Relaxed structures: amorphous SiO2/HfO2 with an oxide layer of 75% C and 25% Ge

Each slab has the added oxide between SiO2 below and HfO2 above. Learned potentials melted, quenched and relaxed it. DFT then relaxed only its middle, for up to 12 steps.

A slab (C6Ge2Hf24O112Si24), relaxed in r2SCAN:
168
Lattice="10.5 0 0 0 10.5 0 0 0 30" pbc="T T F"
O 7.251 0.693 5.283
O 0.292 7.362 5.314
O 4.544 0.043 5.367
O 1.915 9.595 5.438
O 9.718 9.804 5.399
O 3.735 7.748 5.508
O 0.119 4.393 5.731
O 5.562 2.706 5.756
Si 5.759 1.071 5.92
Si 0.486 8.895 5.883
Si 3.477 9.357 5.889
Si 8.717 0.44 6.015
O 9.642 1.796 6.013
O 4.323 5.068 6.013
Si 0.344 5.976 6.21
Si 3.5 6.407 6.47
Si 5.507 4.121 6.628
Si 10.071 3.192 6.725
O 1.92 6.02 6.688
O 6.832 5.11 6.76
O 9.479 6.137 7.14
O 5.866 0.78 7.516
O 8.721 3.647 7.49
O 0.529 8.757 7.517
O 3.595 9.379 7.517
O 8.28 10.356 7.486
Si 8.234 5.179 7.627
O 0.654 3.058 7.942
O 4.152 6.838 7.897
O 6.113 8.684 7.903
O 5.189 3.599 8.136
Si 6.819 10.139 8.169
Si 4.563 8.34 8.321
O 0.574 0.648 8.513
Si 0.458 9.596 8.889
Si 0.458 2.095 9.19
O 7.935 5.433 9.16
Si 4.94 2.886 9.598
O 1.204 6.613 9.607
O 7.298 9.808 9.726
O 4.051 1.494 9.87
O 4.268 8.691 9.904
O 9.831 9.119 9.891
O 1.901 9.91 9.904
O 5.766 6.735 10.016
O 1.758 2.215 10.087
O 9.681 2.424 10.116
O 6.404 2.539 10.23
Si 2.582 0.846 10.434
O 4.43 4.22 10.439
Si 8.394 8.915 10.595
Si 8.109 5.702 10.733
C 1.321 6.282 10.717
O 8.328 7.303 10.85
Si 5.292 5.462 10.99
Si 5.001 7.797 11.035
O 9.349 4.786 11.303
O 6.799 5.122 11.543
Si 9.558 3.175 11.566
Si 6.653 2.271 11.822
O 1.434 5.948 11.819
O 4.337 6.511 11.862
O 6.324 0.732 12.101
O 2.343 0.852 12.067
O 5.772 8.691 12.105
O 8.271 9.523 12.088
O 8.193 2.599 12.234
O 0.411 2.842 12.42
O 5.53 3.075 12.675
Si 6.789 9.825 12.697
Si 1.687 2.001 13.042
O 2.963 2.902 13.491
Si 4.539 2.776 13.932
O 1.97 7.762 14.014
C 2.038 6.649 14.299
O 6.756 9.831 14.303
O 1.018 1.219 14.372
O 9.206 7.92 14.445
O 4.877 1.298 14.501
O 2.123 5.525 14.597
O 4.841 7.217 14.937
O 4.911 3.94 15.002
O 8.242 4.474 15.173
C 9.829 8.38 15.309
C 0.516 1.905 15.417
O 0.669 3.176 15.363
Ge 6.178 0.569 15.501
C 4.63 8.212 15.48
C 7.728 5.338 15.735
O 4.393 9.225 16.014
O 10.462 8.834 16.161
O 10.443 1.292 16.327
O 7.169 6.217 16.269
O 0.131 6.005 16.65
Ge 4.512 3.788 16.709
Hf 1.412 4.57 16.726
O 3.363 2.466 16.799
O 3.433 5.151 17.069
O 5.878 3.354 17.668
O 1.112 3.064 18.099
O 5.13 6.976 18.134
O 8.598 2.883 18.335
O 8.459 0.406 18.443
O 8.617 5.527 18.436
O 1.63 7.95 18.421
O 8.589 8.051 18.355
O 1.514 0.372 18.487
O 5.03 0.646 18.522
Hf 3.151 1.548 18.593
Hf 10.213 1.61 18.632
O 1.51 5.48 18.584
Hf 10.315 6.826 18.604
Hf 6.844 1.851 18.761
Hf 3.264 6.695 18.799
Hf 6.978 6.808 18.76
O 3.131 2.98 19.854
O 3.528 8.412 19.926
Hf 1.596 9.41 19.912
Hf 8.558 9.492 19.9
Hf 8.57 4.225 19.99
O 6.685 8.449 19.951
Hf 5.071 9.718 20.03
Hf 1.559 4.134 20.063
O 10.321 8.374 20.122
O 10.306 2.988 20.232
O 6.944 3.022 20.288
O 3.275 0.341 20.444
O 6.827 0.416 20.439
O 10.261 0.358 20.367
O 10.28 5.635 20.415
O 7.027 5.72 20.42
O 3.136 5.685 20.466
O 1.561 4.458 22.093
O 5.061 4.456 22.091
O 8.558 4.459 22.094
O 1.562 9.709 22.09
O 5.059 9.705 22.092
O 8.558 9.708 22.089
O 1.561 1.735 22.286
O 5.06 1.732 22.287
O 8.559 1.734 22.285
O 1.559 6.984 22.284
O 5.06 6.981 22.286
O 8.559 6.983 22.285
Hf 3.309 0.618 22.577
Hf 6.809 0.618 22.576
Hf 10.31 0.621 22.573
Hf 3.308 5.867 22.575
Hf 6.809 5.867 22.577
Hf 10.309 5.869 22.577
Hf 1.561 3.204 23.677
Hf 5.061 3.203 23.675
Hf 8.56 3.203 23.677
Hf 1.561 8.454 23.673
Hf 5.06 8.451 23.675
Hf 8.56 8.454 23.673
O 3.31 4.495 24.048
O 6.807 4.494 24.049
O 10.309 4.497 24.05
O 3.309 9.744 24.049
O 6.81 9.745 24.048
O 10.309 9.747 24.043
O 3.31 2.054 24.104
O 6.81 2.054 24.102
O 10.31 2.055 24.101
O 3.309 7.303 24.099
O 6.81 7.304 24.102
O 10.31 7.306 24.101

A slab (C6Ge2Hf24O112Si24), relaxed in r2SCAN:
168
Lattice="10.5 0 0 0 10.5 0 0 0 30" pbc="T T F"
O 6.674 5.241 5.2
O 9.338 4.465 5.34
O 5.724 2.921 5.444
O 8.583 6.984 5.429
O 5.652 0.36 5.573
O 0.932 2.723 5.716
O 3.814 4.537 5.655
O 0.122 8.522 5.671
O 7.84 9.416 5.667
Si 8.158 5.497 5.829
O 5.369 8.294 5.82
O 1.144 0.239 5.914
Si 5.435 4.437 5.898
O 3.397 1.702 6.007
O 3.029 6.829 6.036
Si 9.041 8.372 6.085
Si 5.002 1.686 6.19
Si 6.322 9.556 6.233
Si 0.051 3.935 6.294
Si 1.845 1.586 6.417
O 1.177 5.092 6.516
Si 1.333 9.261 6.518
Si 2.759 5.348 6.617
O 2.973 9.179 6.561
Si 4.019 7.942 6.652
O 5.596 4.886 7.46
O 8.157 5.403 7.457
O 5.412 1.902 7.735
O 9.838 3.473 7.689
O 8.956 8.503 7.707
O 6.14 9.698 7.851
O 1.737 1.59 8.036
O 4.577 7.365 8.088
O 0.969 8.95 8.075
O 3.217 5.222 8.2
Si 8.679 4.283 8.507
Si 4.744 5.787 8.514
Si 9.995 9.21 8.72
O 9.903 0.354 8.769
O 7.448 3.324 8.965
Si 6.165 2.334 9.092
Si 0.744 1.171 9.237
Si 6.012 10.015 9.425
O 6.747 0.946 9.718
O 9.374 5.043 9.753
O 5.512 5.692 9.932
O 4.948 2.967 9.97
O 0.465 2.521 10.076
O 9.718 8.554 10.139
O 4.536 10.223 10.14
O 6.701 8.787 10.224
O 1.454 0.136 10.278
O 2.365 7.108 10.868
Si 4.266 3.078 11.447
Si 9.334 5.189 11.367
Si 6.128 5.473 11.447
Si 1.023 2.921 11.547
O 2.631 3.375 11.483
O 7.701 4.997 11.652
Si 9.648 8.297 11.721
Si 4.378 0.006 11.758
Si 6.622 8.489 11.824
O 9.823 6.668 11.892
Si 1.378 10.486 11.894
O 10.446 4.105 11.99
C 2.632 6.929 11.989
O 4.527 1.604 12.111
O 5.108 4.348 12.107
O 6.074 6.974 12.102
O 8.171 8.658 12.336
O 0.317 9.296 12.336
O 2.903 10.061 12.31
O 0.985 1.508 12.421
O 5.567 9.59 12.446
O 2.912 6.746 13.102
O 7.222 3.61 14.883
O 7.799 0.31 15.024
C 7.371 9.74 15.173
O 6.939 8.668 15.273
C 6.469 4.121 15.583
O 1.054 6.272 15.578
O 3.132 5.257 15.661
C 2.089 5.787 15.657
O 4.922 1.574 16.013
O 5.674 4.713 16.207
C 4.528 0.796 16.774
O 9.843 1.202 17.03
O 4.13 10.493 17.502
O 7.392 2.893 17.713
Ge 8.211 1.373 17.775
C 0.38 1.304 17.878
O 7.312 10.409 17.87
O 3.187 3.46 18.031
Hf 4.155 5.083 17.986
O 2.783 6.426 18.037
O 1.05 0.25 18.083
O 0.608 2.413 18.422
O 6.019 5.079 18.983
O 8.629 1.5 19.53
O 0.715 8.366 19.644
Hf 7.083 3.341 19.747
O 0.88 4.967 19.667
O 5.918 8.296 19.718
O 8.386 8.322 19.674
O 3.229 8.514 19.66
O 2.974 1.389 19.848
O 6.046 1.491 19.836
Hf 2.1 3.311 19.761
O 8.437 4.987 19.755
Hf 1.917 6.746 19.891
Hf 1.961 10.045 19.885
Hf 7.014 10.033 19.914
O 3.504 5.023 19.985
Hf 7.114 6.641 20.037
O 0.415 2.987 21.126
Hf 9.879 4.861 21.138
Hf 9.754 8.416 21.117
O 0.341 10.367 21.081
Hf 4.498 1.443 21.18
O 5.575 3.485 21.211
Hf 4.461 8.369 21.209
Hf 9.63 1.472 21.268
O 5.507 6.368 21.352
O 0.275 6.662 21.392
O 5.533 10.142 21.371
Ge 4.484 4.862 21.471
O 8.301 3.151 21.587
O 8.292 10.205 21.581
O 3.142 3.264 21.66
O 8.246 6.744 21.69
O 2.991 6.823 21.674
O 3.054 10.12 21.67
O 4.208 1.437 23.296
O 9.46 1.445 23.301
O 4.202 4.94 23.291
O 9.454 4.954 23.297
O 4.21 8.435 23.299
O 9.462 8.46 23.308
O 1.679 1.444 23.493
O 6.929 1.444 23.497
O 1.673 4.943 23.484
O 6.926 4.949 23.491
O 1.68 8.446 23.496
O 6.932 8.448 23.503
Hf 2.789 3.194 23.773
Hf 8.039 3.199 23.777
Hf 2.793 6.692 23.774
Hf 8.044 6.698 23.787
Hf 2.795 10.194 23.779
Hf 8.048 10.198 23.791
Hf 0.206 1.447 24.886
Hf 5.455 1.442 24.884
Hf 0.205 4.947 24.881
Hf 5.451 4.942 24.879
Hf 0.211 8.448 24.891
Hf 5.456 8.441 24.887
O 4.154 3.193 25.25
O 1.349 3.198 25.303
O 6.596 3.195 25.302
O 9.405 3.206 25.252
O 1.355 6.693 25.302
O 4.158 6.686 25.253
O 6.601 6.691 25.312
O 9.413 6.702 25.261
O 1.355 10.199 25.308
O 4.159 10.19 25.257
O 6.601 10.195 25.314
O 9.411 10.206 25.272

A slab (C6Ge2Hf24O112Si24), relaxed in r2SCAN:
168
Lattice="10.5 0 0 0 10.5 0 0 0 30" pbc="T T F"
O 9.456 5.36 5.224
O 6.75 5.894 5.246
O 4.896 7.964 5.22
O 4.37 0.25 5.521
O 0.571 7.324 5.521
O 1.628 4.806 5.607
O 2.514 9.02 5.622
O 4.18 5.397 5.678
Si 5.356 6.507 5.839
Si 4.083 9.208 5.944
O 6.089 2.103 5.987
O 3.513 2.834 5.965
Si 0.357 5.767 5.96
O 0.042 10.028 5.974
Si 8.049 5.33 6.051
Si 1.043 8.726 6.181
Si 4.574 1.642 6.338
Si 3.06 4.377 6.279
O 7.927 3.803 6.559
O 8.487 1.21 6.756
Si 7.349 2.369 6.968
Si 9.803 0.37 7.178
O 8.207 6.273 7.371
O 5.62 6.753 7.422
O 4.476 9.098 7.525
O 0.142 5.611 7.58
O 1.114 8.47 7.773
O 4.504 1.344 7.943
O 0.369 1.413 7.883
O 2.906 4.525 7.902
O 9.441 9.755 8.307
Si 4.758 7.742 8.359
O 6.78 2.412 8.504
Si 9.351 6.058 8.485
O 3.315 7.041 8.526
Si 0.017 8.71 8.931
Si 2.944 5.592 9.116
Si 5.489 1.672 9.189
O 9.673 7.401 9.307
Si 0.362 1.784 9.451
O 8.849 5.031 9.63
O 0.251 3.357 9.794
O 5.486 7.964 9.776
O 1.592 5.828 9.981
O 6.12 0.446 10.064
O 9.529 1.111 10.114
O 4.09 5.168 10.182
O 0.879 9.196 10.195
O 1.653 1.262 10.277
O 4.582 2.468 10.274
Si 9.675 4.172 10.714
O 3.375 8.531 11.149
Si 4.942 8.115 11.302
O 8.711 3.135 11.527
Si 1.809 8.807 11.466
Si 9.133 1.557 11.619
Si 1.307 5.95 11.588
Si 6.351 0.261 11.67
O 10.465 5.074 11.815
Si 4.155 5.322 11.803
Si 1.6 1.148 11.904
Si 4.378 2.451 11.892
O 5.875 9.242 12.025
O 7.901 0.614 12.1
O 5.004 6.685 12.097
O 1.102 7.481 12.054
O 2.625 5.398 12.346
O 0.082 1.543 12.432
O 2.85 2.083 12.383
O 4.764 3.946 12.415
O 1.816 10.124 12.41
O 5.401 1.326 12.464
O 2.457 7.638 14.674
O 1.713 3.953 14.815
O 0.093 9.122 14.788
C 1.503 2.862 15.118
O 1.282 1.752 15.403
C 2.71 6.812 15.525
C 0.975 9.374 15.475
O 3.875 6.279 15.725
O 7.695 0.818 15.846
O 1.786 9.762 16.24
O 1.659 6.407 16.328
O 6.698 5.206 16.497
C 7.761 5.712 16.532
O 8.823 6.143 16.502
C 7.437 1.558 16.692
O 3.215 2.026 17.546
O 7.161 2.333 17.519
Hf 4.882 6.489 17.529
Ge 1.763 5.484 17.842
O 6.432 7.638 17.782
O 3.596 7.937 17.778
Hf 1.786 0.802 17.93
O 10.372 8.692 17.894
O 10.491 1.44 17.97
O 3.414 4.855 17.988
O 0.671 4.191 18.087
C 9.325 9.098 18.156
O 8.271 9.543 18.382
Hf 3.685 3.126 19.165
O 5.459 4.232 19.341
O 1.729 6.587 19.274
O 8.546 4.078 19.389
Hf 10.222 2.881 19.459
O 2.119 9.924 19.489
O 5.2 1.751 19.576
O 4.938 6.761 19.607
O 8.391 6.959 19.634
O 1.793 2.07 19.68
Hf 3.217 8.167 19.655
Hf 6.743 8.049 19.76
O 8.562 1.531 19.919
Hf 6.961 2.963 19.989
O 4.853 9.257 20.148
O 0.068 4.428 20.821
O 3.267 4.418 20.847
O 7.231 9.798 20.906
Hf 8.755 5.607 20.968
O 10.191 9.905 21.009
Hf 5.224 0.456 21.1
Hf 1.418 0.593 21.125
Hf 5.153 5.431 21.096
Hf 1.551 5.693 21.145
Ge 8.695 0.278 21.209
O 6.937 4.422 21.384
O 10.451 1.894 21.535
O 6.648 6.963 21.533
O 3.186 7.094 21.513
O 3.381 1.227 21.577
O 6.752 1.744 21.637
O 10.376 6.816 21.612
O 1.583 0.511 23.195
O 5.093 0.511 23.196
O 8.584 0.51 23.199
O 1.583 5.762 23.195
O 5.09 5.762 23.197
O 8.583 5.759 23.199
O 1.582 3.035 23.388
O 5.085 3.037 23.389
O 8.582 3.034 23.395
O 1.585 8.286 23.387
O 5.087 8.286 23.391
O 8.585 8.285 23.393
Hf 3.334 1.922 23.679
Hf 6.833 1.919 23.684
Hf 10.332 1.92 23.681
Hf 3.335 7.172 23.679
Hf 6.836 7.169 23.683
Hf 10.334 7.171 23.68
Hf 1.584 4.506 24.777
Hf 5.085 4.506 24.779
Hf 8.583 4.505 24.782
Hf 1.586 9.756 24.777
Hf 5.088 9.756 24.779
Hf 8.586 9.755 24.782
O 3.336 0.548 25.147
O 3.333 5.798 25.149
O 6.835 0.546 25.158
O 10.335 0.548 25.154
O 3.332 3.358 25.203
O 6.831 3.355 25.209
O 10.335 3.357 25.206
O 6.834 5.796 25.156
O 10.332 5.798 25.153
O 3.335 8.608 25.204
O 6.836 8.605 25.208
O 10.337 8.607 25.205

A slab (C6Ge2Hf24O112Si24), relaxed in r2SCAN:
168
Lattice="10.5 0 0 0 10.5 0 0 0 30" pbc="T T F"
O 3.771 7.743 5.239
O 9.585 5.311 5.343
O 9.933 0.17 5.517
O 9.465 2.635 5.466
O 1.26 6.575 5.516
O 5.697 9.625 5.52
O 1.648 9.165 5.617
O 7.476 1.032 5.88
Si 2.315 7.725 5.935
O 9.752 8.157 5.896
O 6.062 6.858 6.01
Si 5.131 8.196 6.026
Si 10.224 6.617 6.081
Si 9.016 1.282 6.233
O 4.958 1.707 6.216
Si 0.182 9.459 6.233
Si 6.038 0.501 6.343
Si 9.757 3.975 6.271
O 5.662 4.224 6.585
O 0.708 3.971 6.988
Si 4.71 3.021 7.154
O 3.136 3.356 7.182
Si 5.891 5.716 7.184
O 8.655 4.036 7.459
O 2.402 7.455 7.545
O 4.741 8.423 7.597
O 9.818 6.382 7.652
O 0.458 9.829 7.809
O 6.136 0.165 7.902
O 9.345 1.273 7.854
Si 1.774 3.389 8.053
O 4.539 5.926 8.076
O 7.151 5.95 8.173
Si 8.667 5.42 8.293
Si 3.788 7.325 8.352
O 1.317 1.88 8.484
Si 0.189 0.711 8.643
O 5.104 2.772 8.699
O 1.912 4.503 9.193
Si 6.445 0.01 9.511
O 3.51 7.768 9.849
O 7.966 9.932 9.754
O 8.995 5.101 9.876
O 10.424 0.371 10.177
Si 5.127 2.574 10.314
O 5.525 9.377 10.282
O 6.321 1.392 10.353
Si 1.812 5.109 10.66
O 1.08 6.592 10.656
O 5.748 4.088 10.848
Si 9.169 10.072 10.812
Si 4.69 8.156 10.884
O 3.841 2.277 11.116
O 5.529 6.763 11.065
O 3.303 5.283 11.245
O 9.701 8.593 11.258
Si 4.905 5.305 11.426
O 0.768 4.149 11.487
Ge 9.584 4.649 11.451
Si 0.166 7.385 11.741
O 8.713 0.489 12.072
O 8.68 3.309 12.178
O 3.885 8.431 12.268
O 9.687 6.202 12.373
O 2.411 0.138 12.649
O 1.236 8.093 12.8
Si 8.639 1.85 12.929
Si 2.559 9.016 12.958
O 6.907 8.541 13.143
O 4.999 5.472 13.15
O 5.412 3.38 13.601
O 2.141 5.45 13.671
O 7.265 1.66 13.81
C 7.827 8.473 13.842
O 9.927 1.785 13.922
C 5.071 4.547 14.029
Si 3.068 0.492 14.114
O 4.61 0.993 14.271
Si 5.846 2.023 14.464
O 2.968 9.376 14.547
O 8.745 8.405 14.558
C 1.903 5.693 14.765
O 8.533 5.195 14.903
O 2.127 1.45 15.042
O 4.805 4.791 15.236
Ge 0.415 1.822 15.306
C 9.037 5.72 15.789
O 0.568 3.462 15.908
O 1.663 5.909 15.891
O 6.001 2.459 16.01
O 5.486 8.608 15.951
C 4.489 8.12 16.27
O 10.261 0.866 16.618
O 3.505 7.612 16.635
O 9.603 6.25 16.67
O 6.663 5.699 17.025
Hf 5.568 4.052 17.168
Hf 1.808 3.885 17.377
O 3.632 4.733 17.564
O 7.602 3.057 18.237
O 1.734 2.206 18.319
Hf 10.367 0.896 18.553
O 4.858 2.421 18.565
O 1.111 5.144 18.643
O 8.495 7.698 18.741
O 1.592 10.295 18.719
O 8.404 0.226 18.777
C 8.636 3.586 18.78
Hf 6.756 6.452 18.834
O 4.936 7.388 18.84
O 1.389 7.599 18.791
O 4.964 10.345 18.753
O 8.69 4.881 19.008
Hf 3.107 6.313 19.041
Hf 10.182 6.54 18.99
Hf 3.256 0.97 19.134
Hf 6.588 1.103 19.131
O 9.656 2.87 19.081
O 5.888 4.768 19.284
O 3.363 4.949 20.33
Hf 4.961 8.87 20.319
Hf 1.495 8.978 20.33
Hf 8.432 9.078 20.322
Hf 4.749 3.542 20.4
O 10.226 10.099 20.375
O 6.681 10.058 20.525
O 3.238 10.024 20.587
O 3.314 2.125 20.726
O 6.463 2.221 20.717
O 10.168 7.441 20.74
O 6.737 7.53 20.719
O 3.158 7.563 20.712
O 1.427 3.427 22.42
O 4.933 3.426 22.414
O 8.431 3.428 22.417
O 1.432 8.678 22.43
O 4.934 8.679 22.43
O 8.435 8.681 22.432
O 1.431 0.9 22.618
O 4.932 0.899 22.617
O 8.432 0.9 22.625
O 1.433 6.152 22.618
O 4.933 6.153 22.613
O 8.432 6.155 22.619
Hf 3.182 2.017 22.9
Hf 6.681 2.015 22.902
Hf 10.181 2.018 22.906
Hf 3.183 7.269 22.911
Hf 6.682 7.27 22.91
Hf 10.183 7.271 22.912
Hf 1.431 4.681 24.004
Hf 4.932 4.679 23.999
Hf 8.43 4.679 24.002
Hf 1.431 9.934 24.013
Hf 4.931 9.934 24.014
Hf 8.432 9.932 24.017
O 3.181 0.584 24.435
O 6.678 0.581 24.438
O 10.183 0.583 24.439
O 3.183 3.388 24.37
O 6.68 3.386 24.371
O 10.178 3.388 24.377
O 3.183 5.828 24.432
O 6.679 5.827 24.431
O 10.181 5.828 24.432
O 3.182 8.64 24.384
O 6.683 8.638 24.386
O 10.184 8.64 24.387

A slab (C6Ge2Hf24O112Si24), relaxed in r2SCAN:
168
Lattice="10.5 0 0 0 10.5 0 0 0 30" pbc="T T F"
O 0.125 0.099 5.222
O 0.422 7.996 5.279
O 2.744 9.601 5.428
O 8.546 9.056 5.525
O 8.246 1.367 5.646
Si 1.164 9.407 5.687
O 7.656 3.997 5.83
O 8.871 6.288 5.789
Si 9.131 0.048 5.928
Si 9.46 7.758 6.009
O 4.395 0.877 6.378
O 6.388 6.367 6.365
O 4.925 8.612 6.443
Si 7.792 2.586 6.636
Si 7.702 5.45 6.565
Si 3.871 9.848 6.613
O 3.899 6.18 7.086
Si 5.206 7.167 7.126
O 3.931 3.467 7.19
O 6.352 2.299 7.289
O 1.158 9.436 7.299
Si 4.771 2.083 7.421
O 9.624 7.905 7.645
O 9.299 10.493 7.558
O 8.867 2.793 7.847
Si 3.706 4.853 8.021
Si 10.282 9.322 8.105
O 7.91 5.144 8.17
O 3.472 9.816 8.201
O 6.691 10.104 8.589
O 2.251 5.004 8.72
O 5.641 7.363 8.691
O 4.45 1.598 8.935
Si 8.786 3.986 8.958
O 1.952 1.313 9.128
O 4.867 4.935 9.176
Si 2.111 10.143 9.168
O 10.313 4.436 9.317
O 0.609 9.494 9.5
C 6.249 9.856 9.632
Si 1.163 5.086 9.88
Si 5.136 6.373 9.916
Si 3.333 1.315 10.075
O 8.157 3.594 10.388
O 0.907 6.603 10.468
O 3.036 10.254 10.535
O 5.811 9.597 10.675
O 3.783 6.53 10.859
O 6.355 6.492 10.912
O 1.984 4.447 11.14
O 8.984 6.332 11.067
O 3.647 2.144 11.388
O 8.372 10.499 11.394
Si 10.344 7.032 11.609
O 6.149 2.763 11.651
O 10.075 8.605 11.718
Si 3.152 5.364 11.85
Si 7.548 3.519 11.892
Si 7.599 6.442 11.888
O 0.223 1.786 12.232
Si 4.713 2.89 12.327
O 4.388 4.465 12.313
Si 8.715 9.189 12.369
Ge 9.15 1.081 12.607
O 7.463 4.989 12.616
O 7.712 7.915 12.647
O 3.866 8.886 12.936
O 8.31 2.557 12.953
O 2.486 5.901 13.221
O 0.083 6.638 13.177
C 4.524 8.027 13.341
Si 0.724 2.613 13.557
O 2.326 2.758 13.644
O 0.291 4.177 13.633
O 9.029 10.14 13.686
O 5.185 7.161 13.756
O 4.773 2.366 13.878
Si 1.049 5.584 13.928
O 0.146 1.718 14.772
Si 3.45 2.548 14.797
O 8.011 5.174 15.434
O 1.313 5.722 15.553
O 2.956 1.304 15.683
O 3.53 3.915 15.725
O 8.877 8.098 15.74
O 3.834 9.06 15.745
C 7.212 5.818 15.958
C 8.025 8.839 15.976
O 7.139 9.559 16.214
Hf 1.104 1.164 16.415
O 6.396 6.472 16.504
C 4.279 9.832 16.463
Ge 2.145 4.548 16.58
O 1.063 3.217 16.917
O 0.863 9.84 16.889
O 4.786 0.089 17.207
O 6.134 3.078 17.409
C 6.129 4.061 18.072
O 2.33 5.079 18.28
O 10.156 1.266 18.379
O 5.042 4.787 18.417
O 7.338 0.878 18.545
O 7.239 4.76 18.486
O 2.133 1.253 18.552
O 4.858 8.166 18.568
O 10.16 4.724 18.724
O 2.067 8.122 18.741
O 10.088 8.089 18.67
O 7.389 8.155 18.656
Hf 0.738 9.819 18.873
Hf 6.219 9.843 18.867
Hf 0.655 2.915 18.971
Hf 6.027 6.589 18.989
Hf 0.703 6.468 19.116
O 4.547 10.182 20.014
Hf 8.513 1.232 20.072
O 4.447 2.905 20.144
Hf 3.523 4.645 20.122
Hf 3.449 8.276 20.101
Hf 3.349 1.287 20.171
Hf 8.589 4.579 20.186
Hf 8.713 8.191 20.197
O 4.533 6.423 20.348
O 9.72 10.005 20.274
O 9.762 2.875 20.39
O 1.964 3.097 20.528
O 9.758 6.419 20.529
O 7.337 2.971 20.635
O 2.017 6.322 20.615
O 7.242 6.409 20.589
O 2.039 9.948 20.582
O 7.204 9.861 20.639
O 3.156 1.188 22.254
O 8.408 1.189 22.266
O 3.156 4.695 22.259
O 8.407 4.692 22.267
O 3.155 8.188 22.256
O 8.408 8.186 22.266
O 0.626 4.692 22.447
O 0.629 1.188 22.452
O 5.88 1.189 22.456
O 5.881 4.69 22.456
O 0.626 8.185 22.452
O 5.88 8.19 22.459
Hf 1.745 2.941 22.734
Hf 6.998 2.939 22.747
Hf 1.746 6.439 22.739
Hf 1.744 9.937 22.736
Hf 6.996 9.94 22.748
Hf 6.998 6.441 22.75
Hf 4.406 1.188 23.841
Hf 9.663 1.187 23.847
Hf 4.41 4.689 23.844
Hf 9.664 4.688 23.848
Hf 4.405 8.189 23.845
Hf 9.661 8.187 23.85
O 3.113 2.94 24.208
O 8.368 2.939 24.221
O 3.112 6.448 24.217
O 8.365 6.445 24.227
O 3.113 9.94 24.209
O 8.369 9.941 24.22
O 0.31 2.941 24.263
O 5.554 2.939 24.268
O 0.31 6.434 24.27
O 5.554 6.438 24.272
O 0.311 9.936 24.269
O 5.555 9.94 24.272
